Relaxed surfaces of Bi4Ti3O12 (I4/mmm)

Miller indices refer to the conventional cell with roughly a = 3.8 Å, c = 33.2 Å. A slab's termination, or an adsorbate's site, needn't be the most stable one. Unless it was free, the lattice is the bulk crystal's, which may come from another functional.

A (101) slab (24 Bi, 72 O and 18 Ti atoms), relaxed in r2SCAN with the first 40 atoms held:
114
Lattice="7.5948 0 0 -1.8987 16.4899 0 0 0 26.0164" pbc="T T F"
O 1.899 16.271 11.122
O 5.696 16.271 11.122
Bi 1.899 1.948 11.373
Bi 5.696 1.948 11.373
O 0 3.526 11.556
O 3.797 3.526 11.556
Bi 1.899 6.666 11.92
Bi 5.696 6.666 11.92
O 0 7.917 12.065
O 3.797 7.917 12.065
O 1.899 10.151 12.324
O 5.696 10.151 12.324
Ti 1.899 11.905 12.527
Ti 5.696 11.905 12.527
O 0 12.308 12.574
O 3.797 12.308 12.574
O 1.899 14.116 12.784
O 5.696 14.116 12.784
O 0 16.053 13.008
Ti 1.899 16.053 13.008
O 3.797 16.053 13.008
Ti 5.696 16.053 13.008
O 0 1.499 13.233
O 3.797 1.499 13.233
O 1.899 3.307 13.442
O 5.696 3.307 13.442
Ti 0 3.71 13.489
Ti 3.797 3.71 13.489
O 0 5.465 13.692
O 3.797 5.465 13.692
O 1.899 7.698 13.951
O 5.696 7.698 13.951
Bi 0 8.95 14.096
Bi 3.797 8.95 14.096
O 1.899 12.09 14.46
O 5.696 12.09 14.46
Bi 0 13.667 14.643
Bi 3.797 13.667 14.643
O 1.899 15.834 14.894
O 5.696 15.834 14.894
O 0.108 0.789 7.378
Bi 5.962 2.058 7.724
Bi 1.845 2.306 7.654
O 0.09 3.621 7.701
O 3.462 4.149 7.723
Bi 5.842 7.061 8.235
O 3.939 8.155 8.221
O -0.046 8.294 8.159
Bi 2.072 6.823 8.371
O 3.795 12.668 8.367
O 2.018 10.537 8.846
O 5.582 10.544 8.816
Ti 2.018 12.288 8.837
Ti 5.585 12.278 8.812
O 0.004 12.476 8.849
O 3.75 16.366 8.76
O -1.604 14.61 8.945
O 1.586 14.647 8.968
Ti 5.683 16.369 9.097
O 1.958 0.517 9.155
O 4.207 1.962 9.307
Ti 1.934 16.396 9.331
Ti 3.79 4.099 9.459
O 5.692 4.315 9.528
O 7.035 1.966 9.577
O 1.849 3.319 9.611
Ti -0.058 4.095 9.62
O 0.388 5.821 9.623
O 3.318 5.843 9.862
Bi 0.083 9.416 10.036
Bi 3.84 9.404 10.047
O 5.757 7.953 10.127
O 1.897 8.101 10.087
Bi -0.001 14.041 10.448
O 2.097 12.574 10.642
O 5.492 12.571 10.633
Bi 3.859 14.114 11.239
Bi 5.635 1.502 14.778
O -0.198 3.042 15.374
O 4.001 3.045 15.384
Bi 1.899 1.575 15.568
O 0.002 7.515 15.93
O 3.736 7.662 15.889
Bi 1.815 6.2 15.981
Bi 5.654 6.212 15.969
O 6.175 9.772 16.155
O 1.51 9.794 16.393
Ti 1.957 11.521 16.396
O 0.049 12.296 16.406
O 2.459 13.649 16.44
O 3.801 11.3 16.489
Ti 5.703 11.516 16.558
O 5.286 13.653 16.709
Ti 5.66 15.709 16.686
O -0.06 15.098 16.861
Ti 1.912 15.737 16.919
O 0.313 0.969 17.049
O 3.502 1.005 17.072
O 1.895 3.14 17.167
Ti -0.119 3.327 17.179
Ti 3.908 3.337 17.204
O -0.12 5.079 17.17
O 3.911 5.071 17.201
O 3.845 15.74 17.257
O 5.698 2.948 17.649
Bi -0.174 8.793 17.646
O 5.554 7.461 17.796
Bi 3.652 8.554 17.781
O 1.945 7.321 17.857
O 6.031 11.467 18.293
O 1.809 11.994 18.316
Bi 3.531 13.558 18.293
Bi 0.054 13.309 18.363
O 1.791 14.826 18.638

A (101) slab (12 Bi, 36 O and 9 Ti atoms), relaxed in r2SCAN with the first 21 atoms held:
57
Lattice="3.7974 0 0 -1.8987 16.4899 0 0 0 25.6524" pbc="T T F"
O 0 3.089 10.758
Bi 1.899 6.229 11.122
O 0 7.48 11.267
O 1.899 9.714 11.526
Ti 1.899 11.468 11.729
O 0 11.871 11.776
O 1.899 13.679 11.986
O 0 15.615 12.21
Ti 1.899 15.615 12.21
O 0 1.062 12.435
O 1.899 2.87 12.644
Ti 0 3.273 12.691
O 0 5.027 12.894
O 1.899 7.261 13.153
Bi 0 8.512 13.298
O 1.899 11.652 13.662
Bi 0 13.23 13.845
O 1.899 15.397 14.096
Bi 1.899 1.074 14.347
O 0 2.651 14.53
Bi 1.899 5.791 14.894
O 0 7.773 7.304
Bi 1.899 6.485 7.465
O 0 12.021 7.805
O 1.899 14.036 7.789
Ti 1.899 11.945 8.031
O 1.899 10.093 8.08
O 0 16.129 8.22
Ti 1.899 15.702 8.293
O 0 5.233 8.524
O 0 1.414 8.694
O 1.899 3.218 8.737
Ti 0 3.468 9.005
Bi 0 9.074 9.032
O 1.899 7.489 9.273
Bi 1.899 1.256 9.931
O 1.899 12.239 9.864
O 1.899 15.518 10.123
Bi 0 13.687 10.355
O 0 7.111 15.004
O 1.899 9.295 15.524
O 0 11.55 15.572
O 1.899 13.271 15.581
Ti 1.899 11.111 15.707
O 0 15.044 16.164
Ti 1.899 15.111 16.154
O 0 4.745 16.338
O 0 0.541 16.44
O 1.899 2.496 16.414
Ti 0 3.045 16.451
O 1.899 6.901 16.887
Bi 0 8.09 16.866
O 1.899 11.408 17.511
Bi 0 13.005 17.504
O 1.899 14.464 17.937
Bi 1.899 1.035 17.982
O 0 2.325 18.302

A (107) slab (16 Bi, 48 O and 12 Ti atoms), relaxed in r2SCAN with the first 31 atoms held:
76
Lattice="3.7974 0 0 -1.8987 21.0941 0 0 0 26.2492" pbc="T T F"
O 1.899 8.753 11.036
O 1.899 11.695 10.978
O 1.899 2.927 11.2
Ti 0 3.242 11.455
Bi 1.899 0.497 11.673
Bi 1.899 6.578 11.717
Bi 0 9.731 11.83
O 0 18.701 11.773
Ti 1.899 18.701 11.773
Bi 0 15.811 11.873
Ti 1.899 13.066 12.091
O 0 13.382 12.347
O 0 7.556 12.51
O 0 4.614 12.568
O 0 1.731 12.674
O 1.899 20.215 13.002
O 1.899 17.505 13.248
O 1.899 14.795 13.494
O 1.899 12.185 13.821
O 1.899 9.302 13.927
O 1.899 6.36 13.985
O 1.899 0.535 14.148
Ti 0 0.85 14.404
Bi 0 19.199 14.622
Bi 1.899 4.185 14.666
O 0 16.309 14.722
Ti 1.899 16.309 14.722
Bi 0 7.338 14.778
Bi 0 13.419 14.822
Ti 1.899 10.674 15.04
O 0 10.989 15.296
O 0 1.558 7.649
O 0 7.519 7.662
O 1.899 16.634 7.789
O 1.899 10.874 7.854
O 1.899 19.572 7.977
O 1.899 5.422 8.231
O 1.899 13.667 8.32
Bi 1.899 2.776 8.363
Ti 0 5.927 8.504
Bi 1.899 8.783 8.632
Bi 0 17.819 8.607
Ti 0 0.036 8.743
Bi 0 11.866 8.66
Ti 1.899 15.24 9.025
O 1.899 0.686 9.259
O 0 15.669 9.499
O 0 3.631 9.561
O 0 9.884 9.6
O 0 6.594 10.139
O 1.899 17.502 10.322
O 1.899 20.549 10.584
O 1.899 14.713 11.005
O 0 5.157 15.493
O 0 2.178 15.625
O 1.899 20.291 15.562
O 1.899 14.613 16.069
O 1.899 17.486 16.237
O 1.899 9.515 16.754
O 1.899 12.026 16.866
O 1.899 4.026 16.955
O 1.899 6.761 17.041
O 0 19.373 17.1
Ti 1.899 19.778 17.494
Bi 1.899 1.829 17.623
Bi 0 11.192 17.624
Bi 0 4.903 17.716
Ti 1.899 14.056 17.786
Bi 0 17.273 17.89
Ti 1.899 8.194 17.984
O 0 13.381 18.062
O 0 0.257 18.237
O 0 2.899 18.478
O 0 8.326 18.579
O 1.899 15.499 18.672
O 1.899 18.394 18.745

A (105) slab (16 Bi, 48 O and 12 Ti atoms), relaxed in r2SCAN with the first 28 atoms held:
76
Lattice="3.7974 0 0 -1.8987 18.9325 0 0 0 27.6522" pbc="T T F"
O 0 8.038 11.457
Bi 1.899 0.935 11.729
O 0 5.14 11.972
O 1.899 12.815 12.031
O 0 17.028 12.278
Ti 1.899 17.028 12.278
O 0 2.309 12.526
O 1.899 9.984 12.584
Bi 0 14.189 12.827
O 1.899 7.086 13.1
O 1.899 18.715 13.256
Ti 1.899 11.512 13.47
Bi 0 8.176 13.731
O 0 11.863 13.673
O 1.899 16.076 13.921
Bi 1.899 5.044 14.111
O 1.899 1.357 14.168
Ti 0 1.708 14.372
O 1.899 13.437 14.586
O 0 6.134 14.742
Bi 0 17.963 15.015
O 0 3.236 15.257
O 1.899 10.911 15.316
O 0 15.124 15.564
Ti 1.899 15.124 15.564
O 0 0.405 15.811
O 1.899 8.08 15.87
Bi 0 12.285 16.113
O 0 7.093 6.902
Bi 1.899 8.634 7.18
O 0 1.162 7.513
O 1.899 5.015 7.535
Ti 0 5.536 7.834
O 0 9.765 7.802
Bi 1.899 2.498 7.999
O 1.899 17.19 8.408
O 1.899 14.41 8.675
Ti 1.899 18.861 8.906
O 0 3.464 9.097
O 1.899 0.645 9.293
Bi 0 15.656 9.302
O 0 6.242 9.418
O 1.899 8.617 9.356
O 1.899 11.522 9.494
Bi 0 9.988 9.921
Ti 1.899 13.171 10.077
O 0 13.635 10.445
Bi 1.899 6.845 10.769
O 1.899 18.571 10.817
O 1.899 3.163 10.946
Ti 0 3.635 11.056
O 1.899 15.477 11.178
O 1.899 5.263 16.421
Ti 1.899 9.543 16.748
O 1.899 16.58 16.843
Bi 0 6.297 16.922
O 0 9.953 17.134
O 1.899 13.656 17.156
Bi 1.899 3.015 17.422
O 0 18.529 17.456
Ti 0 0.028 17.743
O 0 4.378 18.066
O 0 1.72 18.237
O 1.899 11.217 18.447
Bi 0 16.551 18.543
O 1.899 8.604 18.63
Ti 1.899 13.369 18.941
O 1.899 17.795 19.209
Bi 0 10.526 19.293
O 0 12.777 19.321
O 1.899 14.949 19.578
O 1.899 3.208 19.66
O 1.899 5.958 19.749
Bi 0 4.25 20.136
Ti 1.899 7.645 20.155
O 0 7.932 20.699

A (001) slab (8 Bi, 24 O and 6 Ti atoms), relaxed in r2SCAN with the first 18 atoms held:
38
Lattice="3.7974 0 0 0 7.5948 0 0 0 31.0803" pbc="T T F"
O 1.899 1.899 11.847
O 1.899 5.696 11.847
Ti 1.899 1.899 13.613
Ti 1.899 5.696 13.613
O 1.899 0 14.019
O 0 1.899 14.019
O 1.899 3.797 14.019
O 0 5.696 14.019
Bi 0 0 15.608
Bi 0 3.797 15.608
O 1.899 1.899 15.839
O 1.899 5.696 15.839
O 1.899 0 17.789
O 0 1.899 17.789
Ti 1.899 1.899 17.789
O 1.899 3.797 17.789
O 0 5.696 17.789
Ti 1.899 5.696 17.789
O 0 0.645 7.406
Bi 1.899 1.773 8.026
Bi 1.899 6.023 8.339
O 1.899 4.165 9.445
O 0 5.972 9.443
O 1.899 0.225 9.567
O 0 2.193 9.628
Bi 0 4.142 10.748
Bi 0 0.49 10.895
O 1.899 1.7 19.764
O 1.899 5.829 19.898
Bi 0 0.427 19.974
Bi 0 3.797 20.392
O 1.899 3.796 21.629
O 0 1.936 21.671
Ti 1.899 5.855 21.706
O 0 5.537 21.859
O 1.899 0.011 21.99
Ti 1.899 1.936 22.458
O 1.899 2.124 24.051

A (101) slab (40 Bi, 120 O and 30 Ti atoms), relaxed in r2SCAN with the first 72 atoms held:
190
Lattice="7.5948 0 0 -1.8987 16.4899 0 0 0 33.5607" pbc="T T F"
O 0 1.499 13.233
O 3.797 1.499 13.233
O 1.899 3.307 13.442
O 5.696 3.307 13.442
Ti 0 3.71 13.489
Ti 3.797 3.71 13.489
O 0 5.465 13.692
O 3.797 5.465 13.692
O 1.899 7.698 13.951
O 5.696 7.698 13.951
Bi 0 8.95 14.096
Bi 3.797 8.95 14.096
O 1.899 12.09 14.46
O 5.696 12.09 14.46
Bi 0 13.667 14.643
Bi 3.797 13.667 14.643
O 1.899 15.834 14.894
O 5.696 15.834 14.894
Bi 1.899 1.511 15.145
Bi 5.696 1.511 15.145
O 0 3.089 15.328
O 3.797 3.089 15.328
Bi 1.899 6.229 15.692
Bi 5.696 6.229 15.692
O 0 7.48 15.837
O 3.797 7.48 15.837
O 1.899 9.714 16.096
O 5.696 9.714 16.096
Ti 1.899 11.468 16.3
Ti 5.696 11.468 16.3
O 0 11.871 16.346
O 3.797 11.871 16.346
O 1.899 13.679 16.556
O 5.696 13.679 16.556
O 0 15.615 16.78
Ti 1.899 15.615 16.78
O 3.797 15.615 16.78
Ti 5.696 15.615 16.78
O 0 1.062 17.005
O 3.797 1.062 17.005
O 1.899 2.87 17.214
O 5.696 2.87 17.214
Ti 0 3.273 17.261
Ti 3.797 3.273 17.261
O 0 5.027 17.464
O 3.797 5.027 17.464
O 1.899 7.261 17.723
O 5.696 7.261 17.723
Bi 0 8.512 17.868
Bi 3.797 8.512 17.868
O 1.899 11.652 18.232
O 5.696 11.652 18.232
Bi 0 13.23 18.415
Bi 3.797 13.23 18.415
O 1.899 15.397 18.666
O 5.696 15.397 18.666
Bi 1.899 1.074 18.918
Bi 5.696 1.074 18.918
O 0 2.651 19.1
O 3.797 2.651 19.1
Bi 1.899 5.791 19.464
Bi 5.696 5.791 19.464
O 0 7.043 19.609
O 3.797 7.043 19.609
O 1.899 9.276 19.868
O 5.696 9.276 19.868
Ti 1.899 11.03 20.072
Ti 5.696 11.03 20.072
O 0 11.434 20.118
O 3.797 11.434 20.118
O 1.899 13.242 20.328
O 5.696 13.242 20.328
Bi 1.915 2.592 7.412
Bi 5.73 2.04 7.538
O 0.271 1.141 7.802
O -0.152 3.945 7.755
O 3.51 1.173 7.869
O 3.865 3.916 7.859
Bi 5.725 6.969 8.199
O -0.001 8.132 8.165
O 3.84 8.118 8.206
O 3.797 12.405 8.327
Bi 1.927 6.808 8.355
O 5.692 0.039 8.561
O 1.778 10.474 8.651
O 5.801 10.458 8.653
O -0.008 12.576 8.742
Ti 2.01 12.21 8.814
Ti 5.593 12.192 8.814
O 1.896 14.41 9.049
O 5.684 14.418 9.058
Ti 1.933 16.258 9.095
Ti 5.665 16.261 9.083
O 1.731 3.159 9.432
O -0.004 16.205 9.39
O 5.753 2.74 9.502
Ti -0.171 4.188 9.537
Ti 4.09 4.253 9.61
O 5.723 5.228 9.673
O 0.572 5.812 9.798
O 3.242 5.817 9.835
Bi 0.04 9.484 9.807
Bi 3.835 9.306 9.999
O 5.699 8.003 10.08
O 1.915 8.118 10.088
Bi -0.007 14.138 10.288
O 2.13 12.291 10.653
O 5.464 12.287 10.652
O 4.08 0.147 10.882
O 7.322 0.177 10.873
Bi 3.795 13.956 11.153
Bi 1.87 2.096 11.373
O 3.711 3.457 11.408
Bi 5.704 1.708 11.542
O 0.072 3.476 11.459
Bi 1.875 6.694 11.867
Bi 5.729 6.727 11.939
O 3.818 7.953 12.03
O -0.008 7.9 12.085
O 1.843 10.08 12.497
O 5.75 10.078 12.491
Ti 1.851 11.789 12.535
Ti 5.744 11.787 12.532
O 0 12.343 12.631
O 3.798 12.249 12.691
O 2.131 14.216 12.67
O 5.469 14.218 12.66
O 0 15.974 12.807
Ti 1.876 16.089 13.024
Ti 5.718 16.082 13.028
O 3.8 16.236 12.992
Ti 1.877 15.148 20.533
Ti 5.719 15.142 20.537
O 3.795 14.995 20.568
O 0 15.257 20.754
O 4.025 0.523 20.9
O 7.363 0.525 20.891
O 1.899 2.398 20.93
O 5.695 2.492 20.87
Ti 0.047 2.952 21.026
Ti 3.749 2.954 21.028
O 0.056 4.661 21.064
O 3.744 4.663 21.07
O 1.906 6.841 21.475
O 5.676 6.788 21.53
Bi 3.764 8.014 21.622
Bi 0.024 8.047 21.694
Bi 3.79 13.033 22.018
O 1.826 11.265 22.101
O 5.783 11.284 22.153
Bi 0.029 12.645 22.188
Bi 5.699 0.785 22.408
O 2.172 14.564 22.687
O 5.413 14.594 22.678
O -0.231 2.45 22.908
O 4.029 2.454 22.909
Bi 1.906 0.603 23.273
O -0.016 6.623 23.473
O 3.795 6.738 23.481
Bi 5.659 5.435 23.562
O 6.251 8.924 23.725
Bi 1.858 5.257 23.754
O 1.327 8.929 23.763
O 3.77 9.513 23.888
Ti 5.404 10.488 23.951
Ti 2.07 10.553 24.024
O 0.168 11.582 24.129
O 3.74 12.001 24.059
O 0.004 15.026 24.17
O 0.002 0.331 24.511
O 3.81 0.323 24.503
Ti 1.93 14.97 24.477
Ti 5.662 14.973 24.465
Ti -0.111 2.531 24.746
Ti 3.9 2.549 24.747
O 1.907 2.165 24.819
O 0.121 4.267 24.91
O 3.693 4.283 24.908
O 3.801 14.702 24.999
O 5.697 2.336 25.234
Bi -0.028 7.933 25.205
O 1.9 6.609 25.396
O 5.654 6.623 25.355
Bi 3.769 7.772 25.362
O 5.629 10.825 25.702
O 5.984 13.568 25.692
O 2.051 10.796 25.805
O 1.628 13.6 25.759
Bi 3.763 12.701 26.023
Bi -0.017 12.148 26.149

A (107) slab (24 Bi, 72 O and 18 Ti atoms), relaxed in r2SCAN with the first 40 atoms held:
114
Lattice="3.7974 0 0 -1.8987 21.0941 0 0 0 32.1468" pbc="T T F"
O 1.899 20.215 13.002
O 1.899 17.505 13.248
O 1.899 14.795 13.494
O 1.899 12.185 13.821
O 1.899 9.302 13.927
O 1.899 6.36 13.985
O 1.899 0.535 14.148
Ti 0 0.85 14.404
Bi 0 19.199 14.622
Bi 1.899 4.185 14.666
O 0 16.309 14.722
Ti 1.899 16.309 14.722
Bi 0 7.338 14.778
Bi 0 13.419 14.822
Ti 1.899 10.674 15.04
O 0 10.989 15.296
O 0 2.221 15.517
O 0 5.164 15.459
O 1.899 20.432 15.623
O 1.899 17.823 15.95
O 1.899 15.112 16.196
O 1.899 12.402 16.442
O 1.899 9.793 16.77
O 1.899 3.967 16.934
O 1.899 6.91 16.876
O 0 19.236 17.097
Ti 1.899 19.551 17.353
Bi 1.899 1.793 17.614
Bi 0 16.806 17.571
Bi 0 4.945 17.727
O 0 13.916 17.671
Ti 1.899 13.916 17.671
Bi 0 11.026 17.771
Ti 1.899 8.281 17.989
O 0 8.596 18.244
O 0 2.771 18.408
O 1.899 20.922 18.466
O 1.899 18.04 18.572
O 1.899 15.43 18.899
O 1.899 12.72 19.145
O 1.899 10.425 7.247
O 0 7.356 7.521
O 1.899 16.409 7.744
O 0 1.525 7.853
Bi 0 11.491 7.869
O 1.899 19.351 7.899
O 1.899 13.376 8.187
O 1.899 5.432 8.264
Bi 1.899 8.426 8.331
Bi 0 17.604 8.534
Bi 1.899 2.622 8.558
Ti 0 5.737 8.6
Ti 1.899 20.903 8.703
Ti 1.899 14.944 8.91
O 1.899 0.331 9.132
O 0 9.921 9.277
O 0 15.427 9.378
O 0 3.889 9.573
O 0 6.664 10.095
O 1.899 17.382 10.329
O 1.899 20.368 10.532
O 1.899 2.63 10.899
O 1.899 8.627 10.887
O 1.899 14.535 10.889
O 1.899 11.512 11.062
Ti 0 3.186 11.395
Bi 0 9.7 11.488
Bi 1.899 0.159 11.625
Bi 1.899 6.574 11.651
Bi 0 15.556 11.739
Ti 1.899 18.623 11.714
O 0 18.851 11.728
Ti 1.899 12.918 12.033
O 0 13.343 12.333
O 0 1.741 12.638
O 0 4.484 12.569
O 0 7.564 12.6
O 1.899 9.901 19.484
O 1.899 7.255 19.796
O 1.899 1.63 19.902
O 1.899 4.448 20.063
O 0 16.88 20.137
Ti 1.899 17.261 20.321
Bi 0 14.657 20.485
Bi 0 20.579 20.458
Bi 0 9.02 20.574
O 0 11.284 20.604
Bi 0 2.673 20.652
Ti 1.899 11.669 20.689
Ti 1.899 5.921 21.052
O 0 0.425 21.302
O 0 6.126 21.532
O 1.899 15.626 21.46
O 1.899 18.586 21.469
O 1.899 10.012 22.015
O 1.899 12.852 22.041
O 1.899 2.038 22.849
O 0 20.404 22.775
O 1.899 4.813 22.934
O 1.899 7.382 22.929
O 0 14.674 23.008
Ti 1.899 15.09 23.4
Bi 0 0.285 23.504
Bi 0 18.307 23.579
Bi 0 6.548 23.665
Ti 1.899 9.404 23.694
Bi 0 12.554 23.925
Ti 1.899 3.389 23.974
O 0 8.815 24.006
O 1.899 16.643 24.15
O 1.899 19.338 24.362
O 0 3.362 24.576
O 1.899 10.912 24.577
O 1.899 13.693 24.67

A (101) slab (20 Bi, 60 O and 15 Ti atoms), relaxed in r2SCAN with the first 38 atoms held:
95
Lattice="3.7974 0 0 -1.8987 16.4899 0 0 0 33.1967" pbc="T T F"
O 0 5.027 12.894
O 1.899 7.261 13.153
Bi 0 8.512 13.298
O 1.899 11.652 13.662
Bi 0 13.23 13.845
O 1.899 15.397 14.096
Bi 1.899 1.074 14.347
O 0 2.651 14.53
Bi 1.899 5.791 14.894
O 0 7.043 15.039
O 1.899 9.276 15.298
Ti 1.899 11.03 15.502
O 0 11.434 15.548
O 1.899 13.242 15.758
O 0 15.178 15.982
Ti 1.899 15.178 15.982
O 0 0.625 16.207
O 1.899 2.433 16.416
Ti 0 2.836 16.463
O 0 4.59 16.666
O 1.899 6.824 16.925
Bi 0 8.075 17.07
O 1.899 11.215 17.434
Bi 0 12.793 17.617
O 1.899 14.96 17.868
Bi 1.899 0.636 18.12
O 0 2.214 18.302
Bi 1.899 5.354 18.666
O 0 6.605 18.811
O 1.899 8.839 19.07
Ti 1.899 10.593 19.274
O 0 10.996 19.32
O 1.899 12.804 19.53
O 0 14.741 19.754
Ti 1.899 14.741 19.754
O 0 0.188 19.979
O 1.899 1.996 20.189
Ti 0 2.399 20.235
O 0 7.824 7.142
Bi 1.899 6.528 7.327
O 0 11.929 7.787
O 1.899 10.022 7.872
O 1.899 13.962 7.855
Ti 1.899 11.895 8.042
O 0 16.138 8.121
O 0 5.253 8.225
Ti 1.899 15.648 8.273
O 0 1.476 8.593
O 1.899 3.235 8.603
Bi 0 9.121 8.809
Ti 0 3.564 8.858
O 1.899 7.475 9.176
Bi 1.899 1.268 9.723
O 1.899 11.956 9.87
O 1.899 15.618 10.081
Bi 0 13.669 10.451
O 0 3.461 10.639
Bi 1.899 6.322 11.139
O 0 7.463 11.303
O 1.899 9.621 11.708
Ti 1.899 11.326 11.737
O 0 11.85 11.821
O 1.899 13.642 11.84
O 0 15.374 12.026
Ti 1.899 15.712 12.232
O 0 0.983 12.352
Ti 0 3.297 12.607
O 1.899 2.849 12.764
O 0 4.128 20.353
O 1.899 6.449 20.664
Bi 0 7.661 20.771
O 1.899 10.694 21.216
Bi 0 12.038 21.47
Bi 1.899 0.234 21.69
O 1.899 14.793 21.827
O 0 1.635 22.098
O 0 6.335 22.611
Bi 1.899 4.951 22.757
O 0 10.578 23.164
O 1.899 12.417 23.197
O 1.899 8.439 23.302
Ti 1.899 10.287 23.521
Ti 1.899 14.266 23.594
O 1.899 1.544 23.944
O 0 3.832 23.875
O 0 14.176 23.98
Ti 0 2.096 24.071
O 1.899 16.101 24.254
Bi 0 7.381 24.457
O 1.899 6.059 24.572
O 1.899 10.529 25.244
Bi 0 12.41 25.385
Bi 1.899 0.108 25.562
O 1.899 13.579 25.729
O 0 1.556 25.867

A (105) slab (24 Bi, 72 O and 18 Ti atoms), relaxed in r2SCAN with the first 38 atoms held:
114
Lattice="3.7974 0 0 -1.8987 18.9325 0 0 0 34.2231" pbc="T T F"
O 1.899 16.076 13.921
Bi 1.899 5.044 14.111
O 1.899 1.357 14.168
Ti 0 1.708 14.372
O 1.899 13.437 14.586
O 0 6.134 14.742
Bi 0 17.963 15.015
O 0 3.236 15.257
O 1.899 10.911 15.316
O 0 15.124 15.564
Ti 1.899 15.124 15.564
O 0 0.405 15.811
O 1.899 8.08 15.87
Bi 0 12.285 16.113
O 1.899 5.182 16.385
O 1.899 16.811 16.541
Ti 1.899 9.607 16.755
Bi 0 6.272 17.017
O 0 9.959 16.959
O 1.899 14.172 17.206
Bi 1.899 3.14 17.396
O 0 18.386 17.454
Ti 1.899 18.737 17.657
O 1.899 11.533 17.872
O 0 4.23 18.028
Bi 0 16.059 18.3
O 0 1.332 18.543
O 1.899 9.007 18.602
O 0 13.22 18.849
Ti 1.899 13.22 18.849
O 1.899 17.434 19.097
O 1.899 6.175 19.155
Bi 0 10.381 19.398
O 1.899 3.278 19.671
O 1.899 14.907 19.827
Ti 1.899 7.703 20.041
O 0 8.054 20.244
Bi 0 4.368 20.302
O 0 6.955 6.756
Bi 1.899 8.435 6.99
O 1.899 4.951 7.521
O 0 9.65 7.571
O 0 1.154 7.671
Ti 0 5.452 7.828
Bi 1.899 2.528 8.246
O 1.899 17.056 8.394
O 1.899 14.32 8.63
Ti 1.899 18.75 8.907
O 0 3.644 9.043
O 1.899 8.524 9.192
O 1.899 0.344 9.32
O 0 6.343 9.323
Bi 0 15.631 9.271
O 1.899 11.455 9.387
Bi 0 9.911 9.65
Ti 1.899 13.1 9.997
O 0 13.512 10.401
O 1.899 2.891 10.636
Bi 1.899 6.776 10.683
O 1.899 18.528 10.87
Ti 0 3.455 11.021
O 1.899 15.445 11.119
O 0 8.023 11.344
Bi 1.899 0.622 11.703
O 0 4.952 11.9
O 1.899 12.807 12.033
O 0 17.142 12.135
Ti 1.899 16.964 12.259
O 0 2.217 12.453
O 1.899 9.875 12.686
Bi 0 13.995 12.705
O 1.899 7.014 13.098
Ti 1.899 11.429 13.426
Bi 0 8.221 13.468
O 1.899 18.557 13.485
O 0 11.85 13.69
Bi 1.899 1.223 20.654
O 1.899 12.325 20.709
O 0 16.509 20.838
Ti 1.899 16.935 20.939
O 0 2.35 21.304
O 1.899 9.572 21.262
Bi 0 14.365 21.467
O 1.899 18.461 21.771
O 1.899 7.007 21.991
O 0 11.055 22.317
Ti 1.899 11.44 22.304
O 1.899 15.44 22.339
O 1.899 4.291 22.539
Bi 0 8.814 22.504
O 1.899 1.472 22.962
Ti 1.899 5.822 23.396
Bi 0 2.553 23.493
O 1.899 12.775 23.538
O 1.899 9.901 23.801
O 0 6.055 23.866
O 0 14.709 24.053
Bi 0 18.188 24.174
Ti 1.899 15.117 24.331
O 0 0.622 24.723
O 1.899 16.829 24.778
O 1.899 7.443 25.095
Bi 0 12.757 25.304
O 1.899 4.815 25.425
Ti 1.899 9.573 25.56
Bi 0 6.737 25.928
O 1.899 14.045 25.865
O 0 9.03 25.958
O 1.899 11.2 26.186
O 0 18.385 26.332
O 1.899 2.144 26.43
Bi 0 0.594 26.809
Ti 1.899 3.851 26.902
O 0 4.068 27.464
